Relaxed structures from a DFT study of a single Ni adatom at a B step (with a triangular microfacet) of Ni(111)

They can include metastable forms and reference structures, such as a clean host or a free molecule. Learned potentials proposed many of the starting structures, and made any amorphous part.

A clean slab (Ni96, net moment 74.6 μB), relaxed in r2SCAN+rVV10 with the first 48 atoms held:
96
Lattice="9.8031 0 0 0 11.4951 0 0 0 24" pbc="T T F"
Ni 0 4.18 2
Ni 2.451 4.18 2
Ni 4.902 4.18 2
Ni 7.352 4.18 2
Ni 1.225 6.27 2.369
Ni 3.676 6.27 2.369
Ni 6.127 6.27 2.369
Ni 8.578 6.27 2.369
Ni 0 8.36 2.739
Ni 2.451 8.36 2.739
Ni 4.902 8.36 2.739
Ni 7.352 8.36 2.739
Ni 1.225 10.45 3.108
Ni 3.676 10.45 3.108
Ni 6.127 10.45 3.108
Ni 8.578 10.45 3.108
Ni 0 1.045 3.478
Ni 2.451 1.045 3.478
Ni 4.902 1.045 3.478
Ni 7.352 1.045 3.478
Ni 1.225 3.135 3.847
Ni 3.676 3.135 3.847
Ni 6.127 3.135 3.847
Ni 8.578 3.135 3.847
Ni 0 5.225 4.217
Ni 2.451 5.225 4.217
Ni 4.902 5.225 4.217
Ni 7.352 5.225 4.217
Ni 1.225 7.315 4.586
Ni 3.676 7.315 4.586
Ni 6.127 7.315 4.586
Ni 8.578 7.315 4.586
Ni 0 9.405 4.956
Ni 2.451 9.405 4.956
Ni 4.902 9.405 4.956
Ni 7.352 9.405 4.956
Ni 1.225 0 5.325
Ni 3.676 0 5.325
Ni 6.127 0 5.325
Ni 8.578 0 5.325
Ni 0 2.09 5.695
Ni 2.451 2.09 5.695
Ni 4.902 2.09 5.695
Ni 7.352 2.09 5.695
Ni 1.225 4.18 6.064
Ni 3.676 4.18 6.064
Ni 6.127 4.18 6.064
Ni 8.578 4.18 6.064
Ni 0 6.266 6.423
Ni 2.451 6.266 6.423
Ni 4.902 6.266 6.423
Ni 7.352 6.266 6.423
Ni 1.225 8.35 6.797
Ni 3.676 8.35 6.797
Ni 6.127 8.35 6.797
Ni 8.578 8.35 6.797
Ni 0 10.437 7.171
Ni 2.451 10.437 7.171
Ni 4.902 10.437 7.171
Ni 7.352 10.437 7.171
Ni 1.225 1.035 7.535
Ni 3.676 1.035 7.535
Ni 6.127 1.035 7.535
Ni 8.578 1.035 7.535
Ni 0 3.135 7.902
Ni 2.451 3.135 7.902
Ni 4.902 3.135 7.902
Ni 7.352 3.135 7.902
Ni 1.225 5.25 8.278
Ni 3.676 5.25 8.278
Ni 6.127 5.25 8.278
Ni 8.578 5.25 8.278
Ni 0 7.376 8.668
Ni 2.451 7.376 8.668
Ni 4.902 7.376 8.668
Ni 7.352 7.376 8.668
Ni 1.225 9.433 9.025
Ni 3.676 9.433 9.025
Ni 6.127 9.433 9.025
Ni 8.578 9.433 9.025
Ni 0 0.013 9.37
Ni 2.451 0.013 9.37
Ni 4.902 0.013 9.37
Ni 7.352 0.013 9.37
Ni 1.225 2.091 9.729
Ni 3.676 2.091 9.729
Ni 6.127 2.091 9.729
Ni 8.578 2.091 9.729
Ni 0 4.156 10.106
Ni 2.451 4.156 10.106
Ni 4.902 4.156 10.106
Ni 7.352 4.156 10.106
Ni 1.225 6.217 10.381
Ni 3.676 6.217 10.381
Ni 6.127 6.217 10.381
Ni 8.578 6.217 10.381

A clean slab (Ni96, net moment 67.2 μB), relaxed in RPBE with the first 48 atoms held:
96
Lattice="10.0511 0 0 0 11.7859 0 0 0 24.6072" pbc="T T F"
Ni 0 4.286 2.051
Ni 2.513 4.286 2.051
Ni 5.026 4.286 2.051
Ni 7.538 4.286 2.051
Ni 1.256 6.429 2.429
Ni 3.769 6.429 2.429
Ni 6.282 6.429 2.429
Ni 8.795 6.429 2.429
Ni 0 8.572 2.808
Ni 2.513 8.572 2.808
Ni 5.026 8.572 2.808
Ni 7.538 8.572 2.808
Ni 1.256 10.714 3.187
Ni 3.769 10.714 3.187
Ni 6.282 10.714 3.187
Ni 8.795 10.714 3.187
Ni 0 1.071 3.566
Ni 2.513 1.071 3.566
Ni 5.026 1.071 3.566
Ni 7.538 1.071 3.566
Ni 1.256 3.214 3.945
Ni 3.769 3.214 3.945
Ni 6.282 3.214 3.945
Ni 8.795 3.214 3.945
Ni 0 5.357 4.324
Ni 2.513 5.357 4.324
Ni 5.026 5.357 4.324
Ni 7.538 5.357 4.324
Ni 1.256 7.5 4.702
Ni 3.769 7.5 4.702
Ni 6.282 7.5 4.702
Ni 8.795 7.5 4.702
Ni 0 9.643 5.081
Ni 2.513 9.643 5.081
Ni 5.026 9.643 5.081
Ni 7.538 9.643 5.081
Ni 1.256 0 5.46
Ni 3.769 0 5.46
Ni 6.282 0 5.46
Ni 8.795 0 5.46
Ni 0 2.143 5.839
Ni 2.513 2.143 5.839
Ni 5.026 2.143 5.839
Ni 7.538 2.143 5.839
Ni 1.256 4.286 6.218
Ni 3.769 4.286 6.218
Ni 6.282 4.286 6.218
Ni 8.795 4.286 6.218
Ni 0 6.428 6.581
Ni 2.513 6.428 6.581
Ni 5.026 6.428 6.581
Ni 7.538 6.428 6.581
Ni 1.256 8.563 6.977
Ni 3.769 8.563 6.977
Ni 6.282 8.563 6.977
Ni 8.795 8.563 6.977
Ni 0 10.707 7.347
Ni 2.513 10.707 7.347
Ni 5.026 10.707 7.347
Ni 7.538 10.707 7.347
Ni 1.256 1.06 7.726
Ni 3.769 1.06 7.726
Ni 6.282 1.06 7.726
Ni 8.795 1.06 7.726
Ni 0 3.203 8.09
Ni 2.513 3.203 8.09
Ni 5.026 3.203 8.09
Ni 7.538 3.203 8.09
Ni 1.256 5.37 8.47
Ni 3.769 5.37 8.47
Ni 6.282 5.37 8.47
Ni 8.795 5.37 8.47
Ni 0 7.547 8.898
Ni 2.513 7.547 8.898
Ni 5.026 7.547 8.898
Ni 7.538 7.547 8.898
Ni 1.256 9.665 9.234
Ni 3.769 9.665 9.234
Ni 6.282 9.665 9.234
Ni 8.795 9.665 9.234
Ni 0 0.006 9.595
Ni 2.513 0.006 9.595
Ni 5.026 0.006 9.595
Ni 7.538 0.006 9.595
Ni 1.256 2.138 9.965
Ni 3.769 2.138 9.965
Ni 6.282 2.138 9.965
Ni 8.795 2.138 9.965
Ni 0 4.253 10.333
Ni 2.513 4.253 10.333
Ni 5.026 4.253 10.333
Ni 7.538 4.253 10.333
Ni 1.256 6.354 10.642
Ni 3.769 6.354 10.642
Ni 6.282 6.354 10.642
Ni 8.795 6.354 10.642
